Relaxed surfaces of Sc3ZrN3 (I-43m)

Miller indices refer to the conventional cell with roughly a = 9.1 Å. A slab's termination, or an adsorbate's site, needn't be the most stable one. Unless it was free, the lattice is the bulk crystal's, which may come from another functional.

A (100) slab (36 N, 36 Sc and 12 Zr atoms), relaxed in r2SCAN:
84
Lattice="9.073 0 0 0 9.073 0 0 0 26.5372" pbc="T T F"
Sc 7.997 1.076 7.547
Sc 1.076 7.997 7.547
N 1.143 1.143 7.573
N 5.684 1.165 7.608
N 7.908 3.389 7.608
N 1.165 5.684 7.608
N 3.389 7.908 7.608
N 7.93 7.93 7.573
Sc 3.346 1.007 7.672
Sc 1.007 3.346 7.672
Zr 5.801 3.272 7.68
Sc 8.066 5.727 7.672
Zr 3.272 5.801 7.68
Sc 5.727 8.066 7.672
N 3.382 1.117 9.832
N 1.117 3.382 9.832
N 5.689 3.384 9.793
N 3.384 5.689 9.793
N 7.956 5.691 9.832
N 5.691 7.956 9.832
Zr 1.133 1.133 9.863
Sc 5.579 1.12 9.888
Sc 3.38 3.38 9.934
Sc 7.953 3.494 9.888
Sc 1.12 5.579 9.888
Sc 5.692 5.692 9.934
Zr 7.94 7.94 9.863
Sc 3.494 7.953 9.888
Sc 5.669 3.404 12.014
Sc 3.404 5.669 12.014
Sc 3.495 1.135 12.13
N 5.687 1.146 12.141
N 3.397 3.397 12.127
N 7.927 3.386 12.141
Sc 1.135 3.495 12.13
Sc 7.938 5.578 12.13
N 1.146 5.687 12.141
N 5.676 5.676 12.127
N 3.386 7.927 12.141
Sc 5.578 7.938 12.13
Zr 7.879 1.194 12.232
Zr 1.194 7.879 12.232
Zr 3.342 3.342 14.306
Zr 5.731 5.731 14.306
Sc 5.671 1.041 14.408
N 7.933 1.14 14.41
N 3.391 1.151 14.396
N 1.151 3.391 14.396
Sc 8.032 3.402 14.408
Sc 1.041 5.671 14.408
N 7.922 5.682 14.396
N 1.14 7.933 14.41
N 5.682 7.922 14.396
Sc 3.402 8.032 14.408
Sc 1.133 1.133 14.523
Sc 7.94 7.94 14.523
Sc 3.417 1.043 16.65
Sc 7.917 1.156 16.603
Sc 1.043 3.417 16.65
Sc 8.03 5.656 16.65
Sc 1.156 7.917 16.603
Sc 5.656 8.03 16.65
N 1.153 1.153 16.744
N 5.654 1.155 16.705
Zr 5.67 3.403 16.675
N 7.918 3.419 16.705
N 1.155 5.654 16.705
Zr 3.403 5.67 16.675
N 3.419 7.918 16.705
N 7.92 7.92 16.744
N 3.371 1.148 18.929
Sc 5.544 1.19 18.865
Zr 1.265 1.265 18.857
N 1.148 3.371 18.929
Sc 7.883 3.529 18.865
Sc 1.19 5.544 18.865
N 7.925 5.702 18.929
Zr 7.808 7.808 18.857
Sc 3.529 7.883 18.865
N 5.702 7.925 18.929
N 5.68 3.393 18.964
Sc 3.461 3.461 18.991
Sc 5.612 5.612 18.991
N 3.393 5.68 18.964

A (310) slab (48 N, 48 Sc and 16 Zr atoms), relaxed in r2SCAN:
112
Lattice="9.073 0 0 -4.5365 14.3457 0 0 0 26.4719" pbc="T T F"
Zr 1.318 0.988 7.635
N 3.372 0.994 7.628
Sc 5.499 0.959 7.591
N 5.669 2.902 8.227
Zr -1.322 10.229 8.191
Sc 3.569 10.245 8.238
N 1.161 2.896 8.282
Sc 3.459 3.049 8.266
N 5.695 10.235 8.269
Sc 7.888 2.988 8.369
N -1.139 12.109 8.929
Sc 1.174 4.929 9.03
N -1.131 5.044 8.98
Sc 5.642 4.99 8.955
N 3.385 5.071 8.973
N 3.398 12.136 8.983
Sc 1.158 12.202 9.016
Sc -3.425 12.194 9.076
N 1.155 0.059 9.518
N 1.118 14.338 9.503
Sc -1.107 14.223 9.566
Zr -1.24 7.01 9.697
Sc 3.524 7.054 9.728
N 5.711 7.071 9.721
Sc 3.366 14.307 9.653
N 3.386 9.278 10.191
Zr 1.199 9.305 10.348
Sc 5.582 9.29 10.31
Sc 1.032 2.171 10.436
Zr 5.682 2.17 10.422
N 7.923 2.173 10.366
N 1.136 11.453 11.046
Sc 3.4 11.51 11.022
Sc -1.043 4.279 11.143
N 1.156 4.295 11.101
Zr 3.386 4.307 11.14
N -3.407 11.491 11.092
Sc -1.143 11.564 11.124
Sc 1.134 13.546 11.748
Sc -3.406 13.674 11.699
N 3.421 6.437 11.804
N -1.145 6.451 11.783
N -1.148 13.642 11.794
N 3.391 13.637 11.79
Sc 1.152 6.412 11.913
Sc 5.666 6.532 11.873
N 1.146 1.418 12.54
Sc 8.025 1.43 12.511
Sc 3.399 8.514 12.461
N 1.137 8.621 12.456
N 5.684 8.625 12.486
Zr 3.344 1.327 12.57
Sc -1.127 8.572 12.601
Zr -3.35 10.722 13.118
N -1.141 10.743 13.19
Sc 1.037 10.746 13.177
Sc 1.037 3.599 13.295
N 7.932 3.602 13.281
Zr 5.722 3.624 13.354
Sc -1.127 5.774 13.871
N 1.146 12.928 13.932
Zr 3.344 13.018 13.902
N 1.137 5.725 14.015
N 5.684 5.72 13.986
Sc 3.399 5.832 14.011
Sc -1.048 12.916 13.961
Sc 5.666 7.814 14.599
Sc 1.152 7.933 14.559
N 3.391 0.709 14.682
N 7.925 0.704 14.678
Sc 1.134 0.8 14.724
N -1.145 7.895 14.689
N 3.421 7.908 14.668
Sc 5.667 0.672 14.773
Sc 7.93 2.781 15.348
Zr 3.386 10.039 15.331
Sc -1.043 10.067 15.329
Sc 3.4 2.836 15.45
N 1.136 2.893 15.426
N 5.666 2.854 15.38
N 1.156 10.051 15.371
Sc 1.032 12.175 16.036
Zr 1.199 5.041 16.124
Zr -3.391 12.176 16.05
N -1.15 12.172 16.106
Sc 5.582 5.056 16.162
N 3.386 5.068 16.281
Sc 3.524 7.291 16.744
Sc 3.366 0.039 16.819
Zr -1.24 7.336 16.775
N 5.711 7.275 16.751
Sc 7.966 0.123 16.906
N 1.118 0.008 16.969
N 1.155 14.287 16.953
Sc 5.648 2.152 17.396
Sc 1.174 9.416 17.442
Sc 1.158 2.144 17.456
N 3.398 2.21 17.489
N 7.934 2.237 17.543
N -1.131 9.302 17.492
N 3.385 9.274 17.499
Sc 5.642 9.356 17.517
Sc -1.184 11.357 18.103
Sc 3.569 4.101 18.233
N 5.695 4.111 18.203
Sc 3.459 11.296 18.206
N -3.404 11.444 18.245
N 1.161 11.449 18.19
Zr 7.751 4.117 18.281
Zr 1.318 13.358 18.837
N 3.372 13.351 18.844
Sc -3.574 13.386 18.88

A (111) slab (48 N, 48 Sc and 16 Zr atoms), relaxed in r2SCAN with the first 40 atoms held:
112
Lattice="12.8311 0 0 6.4156 11.1121 0 0 0 25.3904" pbc="T T F"
N 1.588 0.917 11.409
N 4.828 0.932 11.387
N 8.003 0.932 11.387
N 11.243 0.917 11.409
N 3.221 3.715 11.387
N 9.61 3.715 11.387
N 12.831 3.72 11.413
N 4.809 6.465 11.387
N 8.022 6.465 11.387
N 6.416 9.279 11.409
N 9.637 9.252 11.413
N 16.026 9.252 11.413
Zr 0 0 12.62
Sc 3.28 0.035 12.652
Sc 9.551 0.035 12.652
Sc 1.67 2.823 12.652
Sc 11.161 2.823 12.652
Zr 12.831 5.472 12.738
Sc 4.806 8.254 12.652
Sc 8.025 8.254 12.652
Zr 11.155 8.376 12.738
Zr 14.508 8.376 12.738
Sc 6.416 0.083 12.761
Sc 4.745 2.74 12.77
Sc 8.086 2.74 12.77
Sc 3.28 5.514 12.761
Sc 9.551 5.514 12.761
Sc 6.416 5.633 12.77
N 3.194 1.844 14.032
N 9.637 1.844 14.032
N 6.416 1.87 14.028
N 4.828 4.621 14.028
N 8.003 4.621 14.028
N 11.243 4.636 14.006
N 14.419 4.636 14.006
N 6.416 7.424 14.032
N 9.637 7.419 14.006
N 16.026 7.419 14.006
N 11.225 10.169 14.006
N 14.438 10.169 14.006
Zr 1.672 0.966 7.574
Zr 11.159 0.966 7.574
Sc 12.831 3.584 7.634
Zr 6.416 9.181 7.574
Sc 9.519 9.32 7.634
Sc 16.143 9.32 7.634
Sc 11.134 6.428 7.706
Sc 14.528 6.428 7.706
Sc 12.831 9.368 7.706
N 12.831 5.494 8.673
N 11.173 8.365 8.673
N 14.489 8.365 8.673
N 3.087 0.002 8.781
N 9.745 0.002 8.781
N 1.545 2.672 8.781
N 11.286 2.672 8.781
N 4.874 8.438 8.781
N 7.957 8.438 8.781
N 9.705 5.603 8.955
N 15.957 5.603 8.955
N 12.831 11.018 8.955
Sc 11.247 4.538 10.032
Sc 14.416 4.538 10.032
Sc 9.553 7.471 10.032
Sc 16.109 7.471 10.032
Sc 11.138 10.216 10.032
Sc 14.525 10.216 10.032
Zr 6.416 1.644 10.059
Sc 3.118 1.8 10.132
Sc 9.713 1.8 10.132
Zr 4.631 4.734 10.059
Zr 8.2 4.734 10.059
Zr 12.831 7.408 10.091
Sc 6.416 7.511 10.132
Sc 12.831 1.905 10.205
Sc 8.066 10.159 10.205
Sc 17.597 10.159 10.205
Zr 6.416 3.704 15.125
Sc 4.857 0.825 15.266
Sc 7.974 0.825 15.266
Sc 3.143 3.794 15.266
Sc 9.688 3.794 15.266
Sc 4.701 6.493 15.266
Sc 8.13 6.493 15.266
Sc 11.21 6.472 15.339
Sc 14.452 6.472 15.339
Sc 12.831 9.28 15.339
Sc 12.831 3.766 15.377
Sc 9.677 9.229 15.377
Sc 15.985 9.229 15.377
Zr 1.835 1.059 15.642
Zr 10.996 1.059 15.642
Zr 6.416 8.994 15.642
N 11.156 2.924 16.527
N 14.506 2.924 16.527
N 8.111 8.199 16.527
N 17.552 8.199 16.527
N 9.786 11.101 16.527
N 15.876 11.101 16.527
N 9.71 5.606 16.621
N 15.953 5.606 16.621
N 12.831 11.012 16.621
N 12.831 5.515 16.695
N 11.192 8.354 16.695
N 14.47 8.354 16.695
Sc 11.143 4.594 17.754
Sc 14.519 4.594 17.754
Sc 9.55 7.353 17.754
Sc 16.112 7.353 17.754
Sc 11.238 10.277 17.754
Sc 14.424 10.277 17.754
Zr 12.831 7.408 17.871

A (411) slab (60 N, 60 Sc and 20 Zr atoms), relaxed in r2SCAN with the first 59 atoms held:
140
Lattice="12.8311 0 0 -6.4156 13.6095 0 0 0 27.2222" pbc="T T F"
Sc 6.416 7.901 11.285
Sc 1.61 2.679 11.636
Sc 11.222 2.679 11.636
N 4.809 9.458 11.709
N 8.022 9.458 11.709
Zr 4.739 2.629 11.777
Zr 8.092 2.629 11.777
Zr 0 11.049 12.239
N 3.221 4.143 12.26
N 9.61 4.143 12.26
N 0 4.154 12.284
Sc -3.28 11.027 12.282
Sc 3.28 11.027 12.282
Sc 6.416 10.936 12.358
Sc -1.67 5.601 12.778
Sc 1.67 5.601 12.778
Sc 4.745 5.737 12.826
Sc 8.086 5.737 12.826
N -4.828 12.489 12.801
N -1.588 12.463 12.792
N 1.588 12.463 12.792
N 4.828 12.489 12.801
Zr 0 0.327 13.26
Sc 3.28 0.317 13.307
Sc 9.551 0.317 13.307
N -3.194 7.197 13.34
N 3.194 7.197 13.34
Sc 6.416 0.34 13.423
N 6.416 7.173 13.351
N 4.809 1.897 13.848
N 8.022 1.897 13.848
Sc 4.806 8.728 13.775
Sc 8.025 8.728 13.775
Zr -1.676 8.678 13.916
Zr 1.676 8.678 13.916
Zr 0 3.488 14.378
Sc 3.28 3.466 14.42
Sc 9.551 3.466 14.42
N -3.194 10.191 14.398
N 3.194 10.191 14.398
N 6.416 10.203 14.422
Sc 6.416 3.375 14.496
N -1.588 4.903 14.93
N 1.588 4.903 14.93
N 4.828 4.928 14.939
N 8.003 4.928 14.939
Sc -4.745 11.65 14.916
Sc 4.745 11.65 14.916
Sc -1.67 11.786 14.964
Sc 1.67 11.786 14.964
Sc 3.136 6.365 15.445
Zr 6.416 6.375 15.399
Sc 9.696 6.365 15.445
N -3.221 13.246 15.478
N 0 13.222 15.49
N 3.221 13.246 15.478
Sc 0 6.389 15.562
Sc 4.806 1.167 15.913
Sc 8.025 1.167 15.913
Zr -1.643 4.344 7.643
Zr 1.643 4.344 7.643
N 2.942 5.8 8.104
N 9.889 5.8 8.104
N 6.416 6.029 8.203
Sc 4.675 7.062 8.464
Sc 8.156 7.062 8.464
Sc -1.615 7.38 8.705
Sc 1.615 7.38 8.705
Sc 0 2.145 9.113
N -3.209 8.784 9.117
N 0 8.793 9.107
N 3.209 8.784 9.117
N -1.567 3.528 9.526
N 1.567 3.528 9.526
Sc -1.544 10.299 9.549
Sc 1.544 10.299 9.549
Zr -4.649 10.199 9.691
Zr 4.649 10.199 9.691
Zr 6.416 5.101 9.96
N -3.217 11.708 10.138
N 3.217 11.708 10.138
N 0 11.77 10.131
Sc 3.099 5.022 10.173
Sc 9.732 5.022 10.173
Sc 0 5.011 10.294
N 4.82 6.43 10.606
N 8.011 6.43 10.606
N -1.595 6.521 10.703
N 1.595 6.521 10.703
Sc -1.651 13.147 10.704
Sc 1.651 13.147 10.704
Sc -4.715 13.307 10.765
Sc 4.715 13.307 10.765
N 0 1.144 11.04
N 3.289 1.125 11.244
N 9.542 1.125 11.244
Sc -3.274 7.887 11.218
Sc 3.274 7.887 11.218
Zr 0 7.993 11.256
Zr 1.609 1.091 15.971
Zr 11.222 1.091 15.971
N -1.671 7.939 16.128
N 1.671 7.939 16.128
N 3.176 2.587 16.511
N 9.655 2.587 16.511
Sc -3.124 9.573 16.486
Sc 3.124 9.573 16.486
Zr 6.416 9.613 16.498
N 6.416 2.671 16.639
Sc 0 9.422 16.641
Sc -1.627 4.12 17.006
Sc 1.627 4.12 17.006
N -4.841 10.934 17.046
N 4.841 10.934 17.046
Sc 4.674 4.1 17.05
Sc 8.157 4.1 17.05
N -1.571 11.019 17.069
N 1.571 11.019 17.069
Sc -3.329 12.437 17.505
Zr 0 12.389 17.468
Sc 3.329 12.437 17.505
N 0 5.59 17.649
N 3.107 5.509 17.663
N 9.724 5.509 17.663
Sc 6.416 12.47 17.68
N 1.592 0.302 18.106
N 11.24 0.302 18.106
Sc -1.678 6.977 18.093
Sc 1.678 6.977 18.093
Sc 3.074 1.852 18.568
Sc 9.757 1.852 18.568
Sc 0 1.742 18.693
Zr 6.416 2.195 18.693
N 4.654 3.254 19.074
N 8.177 3.254 19.074
N 1.561 3.293 19.163
N 11.27 3.293 19.163
Zr 0 4.715 19.57
Sc 3.202 4.663 19.568
Sc 9.63 4.663 19.568

A (211) slab (36 N, 36 Sc and 12 Zr atoms), relaxed in r2SCAN with the first 41 atoms held:
84
Lattice="7.8574 0 0 0 12.8311 0 0 0 26.923" pbc="T T F"
Zr 3.304 0 11.044
N 7.213 0 11.146
N 7.217 3.221 11.12
Sc 3.326 3.28 11.086
Sc 3.326 9.551 11.086
N 7.217 9.61 11.12
Sc 3.335 6.416 11.204
Sc 5.954 1.67 12.015
N 1.952 4.809 12.036
N 1.952 8.022 12.036
Sc 5.954 11.161 12.015
Sc 5.837 4.745 12.098
Sc 5.837 8.086 12.098
Zr 0.566 0 12.979
N 4.572 3.194 12.99
Sc 0.598 3.28 13.014
N 4.598 6.416 12.995
Sc 0.598 9.551 13.014
N 4.572 9.637 12.99
Sc 0.707 6.416 13.063
Sc 3.217 4.806 13.825
Sc 3.217 8.025 13.825
N 7.213 1.588 13.896
Zr 3.304 1.676 13.947
N 7.191 4.828 13.912
N 7.191 8.003 13.912
Zr 3.304 11.155 13.947
N 7.213 11.243 13.896
Zr 5.923 6.416 14.748
Sc 5.945 3.136 14.79
N 1.978 3.194 14.824
N 1.974 6.416 14.85
N 1.978 9.637 14.824
Sc 5.945 9.696 14.79
Sc 5.954 0 14.908
N 4.572 1.606 15.74
Sc 0.716 4.745 15.719
Sc 0.716 8.086 15.719
N 4.572 11.225 15.74
Sc 0.598 1.67 15.802
Sc 0.598 11.161 15.802
Sc 0.287 0 7.582
N 7.108 1.482 8.487
Sc 3.034 1.69 8.51
Sc 3.034 11.141 8.51
N 7.108 11.35 8.487
N 1.89 0 9.149
Sc 5.952 3.096 9.312
Zr 5.726 6.416 9.343
Sc 5.952 9.736 9.312
Sc 5.869 0 9.366
N 1.924 3.135 9.452
N 1.924 9.696 9.452
Sc 0.566 1.573 10.146
N 4.509 1.662 10.098
N 4.509 11.169 10.098
Sc 0.566 11.258 10.146
Zr 0.76 4.647 10.185
N 4.68 4.883 10.209
N 4.68 7.948 10.209
Zr 0.76 8.185 10.185
Sc 3.341 0 16.691
N 7.269 0 16.736
Sc 3.249 3.135 16.696
Sc 3.249 9.696 16.696
N 7.212 3.258 16.776
N 7.212 9.573 16.776
Zr 2.997 6.416 16.879
Sc 5.855 1.567 17.529
N 1.978 4.718 17.45
N 1.978 8.113 17.45
Sc 5.855 11.264 17.529
N 1.99 1.624 17.667
Zr 5.782 4.613 17.747
Zr 5.782 8.218 17.747
N 1.99 11.207 17.667
Zr 0.818 0 18.437
N 4.639 3.072 18.413
Sc 0.785 3.407 18.425
Sc 0.785 9.424 18.425
N 4.639 9.759 18.413
N 4.557 0 18.498
Sc 3.478 1.599 19.316
Sc 3.478 11.232 19.316

A (321) slab (60 N, 60 Sc and 20 Zr atoms), relaxed in r2SCAN with the first 56 atoms held:
140
Lattice="7.8574 0 0 -2.6191 19.5999 0 0 0 27.7143" pbc="T T F"
Sc 3.335 6.022 11.718
Sc -2.021 15.759 11.664
Sc 5.837 0.973 11.764
N 1.952 1.061 11.757
Sc 0.716 10.835 11.819
N 1.952 15.764 11.753
Zr 5.804 4.2 12.35
N -0.667 9.101 12.333
Sc 0.707 13.937 12.295
N 4.598 13.988 12.34
Sc -2.021 18.921 12.272
Sc 3.217 9.026 12.381
N 1.952 18.883 12.353
N 4.593 2.467 12.95
N -0.667 12.256 12.94
Zr 0.684 17.166 12.874
Zr 0.684 2.371 12.983
N 1.952 7.335 12.964
Sc 5.837 7.414 13.004
Sc 3.217 12.307 13.013
N 4.593 17.146 12.974
Sc 3.326 0.779 13.535
Sc 3.335 15.342 13.512
N 7.217 0.715 13.557
N 4.593 5.586 13.55
Zr 0.684 5.663 13.617
N 1.978 10.497 13.577
Sc 5.945 10.484 13.644
Sc 0.598 8.759 14.089
Sc 3.335 18.622 14.143
Sc 3.335 3.835 14.244
N 4.572 8.764 14.178
Sc 5.837 13.572 14.189
N 1.952 13.661 14.181
Sc 3.326 6.937 14.72
Sc 0.598 11.921 14.697
Sc 5.837 2.026 14.806
N 1.952 2.101 14.757
N -0.641 6.988 14.764
N 4.572 11.883 14.778
Zr -2.053 16.8 14.775
Zr 3.304 10.166 15.299
N 4.572 0.335 15.389
Sc 0.598 0.414 15.429
N 1.952 5.256 15.365
Sc 5.837 5.307 15.437
N -0.645 10.146 15.399
Zr 0.684 14.971 15.408
N 4.593 15.067 15.375
Sc 5.954 8.342 15.937
N 4.598 3.497 16.002
N -0.641 13.315 15.982
Sc 3.326 13.379 15.96
N 4.593 18.186 15.975
Zr 0.684 18.263 16.042
Sc 0.707 3.484 16.069
Zr 0.464 18.134 7.65
Sc 0.456 3.425 7.698
Zr 3.192 16.198 8.149
Sc 3.218 1.678 8.212
N -0.708 16.583 8.25
N 7.125 1.853 8.297
Sc 0.548 6.624 8.283
N 1.78 11.426 8.39
Zr 5.961 0.202 8.714
N -0.61 4.888 8.748
Sc 0.672 9.795 8.733
Sc -1.924 14.935 8.671
N -0.588 19.535 8.743
Sc 3.183 4.848 8.825
N 2.015 14.797 8.876
Sc 0.862 13.046 9.239
N 1.926 3.107 9.26
Sc 5.851 3.237 9.3
N -0.662 8.008 9.374
Sc 3.214 8 9.377
Sc -1.927 17.862 9.44
Zr 3.145 11.213 9.814
Sc 0.719 1.335 9.874
N 4.597 1.385 9.892
N 1.944 6.292 9.914
Sc 5.899 6.271 9.865
N 4.557 16.102 9.861
Sc 0.593 16.046 9.967
N -0.69 14.303 10.416
N 4.559 4.558 10.531
Zr 5.964 9.297 10.539
N 1.98 9.461 10.5
N 4.537 19.281 10.483
Zr 0.66 4.541 10.581
Sc 3.237 14.409 10.606
Sc 0.606 19.302 10.625
Sc 3.332 2.751 11.073
N 4.611 7.709 11.102
Sc 0.733 7.752 11.127
N 1.985 12.593 11.089
Zr 5.959 12.689 11.177
N -0.666 17.503 11.198
Sc 3.324 17.489 11.207
Sc 3.188 1.769 16.594
N 7.176 1.785 16.633
Sc 0.609 6.58 16.629
Sc 5.939 11.64 16.557
N 4.573 6.649 16.652
Sc 3.332 16.453 16.682
Sc 3.203 4.864 17.106
N -0.641 4.888 17.247
Sc 5.852 14.628 17.182
N 1.997 14.704 17.187
Sc 3.297 19.56 17.157
N 1.992 0.031 17.304
Zr 0.472 9.803 17.253
Zr 5.948 3.181 17.708
N -0.651 8.116 17.728
N 1.885 3.174 17.784
Sc -1.987 17.964 17.786
N 4.631 12.957 17.852
N 1.984 17.905 17.914
Sc 0.657 13.025 17.951
Zr 3.259 7.791 18.051
N 1.971 6.144 18.262
N -0.64 11.194 18.316
Sc 0.553 1.348 18.379
Sc 5.941 6.456 18.369
Sc 0.775 16.095 18.418
N 4.675 16.175 18.473
Zr 3.336 11.273 18.687
Sc 0.85 4.539 18.897
N 4.608 19.227 18.851
Sc 3.27 14.304 18.977
N -0.697 14.454 18.993
Sc 0.582 19.083 18.979
Sc 5.924 9.42 19.197
N 4.753 7.755 19.34
N 2.126 12.703 19.33
N -0.57 17.395 19.431
Sc 6.009 12.487 19.52
Sc 3.449 17.722 19.507
N 4.849 10.953 19.971
Zr -1.76 15.862 19.98

A (110) slab (24 N, 24 Sc and 8 Zr atoms), relaxed in r2SCAN:
56
Lattice="7.8574 0 0 -2.6191 7.4081 0 0 0 27.8311" pbc="T T F"
N 1.974 0.037 7.681
Zr 3.232 1.674 7.651
Sc -1.821 5.657 7.672
N 4.479 0.987 9.05
N -0.755 4.7 9.128
N 4.639 6.415 9.112
Sc 0.636 0.798 9.222
Sc 5.849 2.848 9.183
Zr 3.396 4.715 9.233
Sc 0.546 6.521 9.234
Sc 5.82 0.082 10.55
N 7.182 1.882 10.612
N 1.968 5.538 10.621
Sc 0.549 3.746 10.713
N 4.555 3.733 10.706
Sc -1.917 5.548 10.749
N 1.93 0.007 10.76
Sc 3.281 1.819 10.819
Sc 5.832 2.821 12.246
N 4.587 0.917 12.314
Zr 0.646 0.993 12.279
N 1.939 2.777 12.3
N -0.665 4.631 12.337
Sc 3.194 4.551 12.319
Sc 0.706 6.455 12.256
Zr 5.804 0.007 13.87
Sc 3.328 1.925 13.932
N 4.596 3.719 13.923
Sc 0.706 3.78 13.899
N 1.975 5.573 13.908
Zr -1.928 5.474 13.961
N 4.588 0.917 15.495
N 1.972 2.753 15.531
Sc 3.226 4.528 15.512
N -0.665 4.63 15.517
Zr 0.721 0.94 15.552
Sc 5.85 2.818 15.575
Sc 0.716 6.439 15.585
Sc 0.622 3.7 17.012
Sc 5.87 0.042 17.082
N -0.637 1.821 17.072
Sc 3.349 1.766 17.118
N 2.001 5.538 17.126
N 4.565 3.702 17.211
N -0.619 7.398 17.219
Sc -1.862 5.515 17.281
Sc 0.541 0.866 18.609
Sc 5.966 2.688 18.597
Zr 3.314 4.773 18.598
Sc 0.735 6.464 18.648
N 4.682 0.855 18.703
N 4.502 6.512 18.72
N -0.562 4.551 18.781
Sc 5.941 0.169 20.16
N -0.623 1.873 20.15
Zr 0.501 3.605 20.18
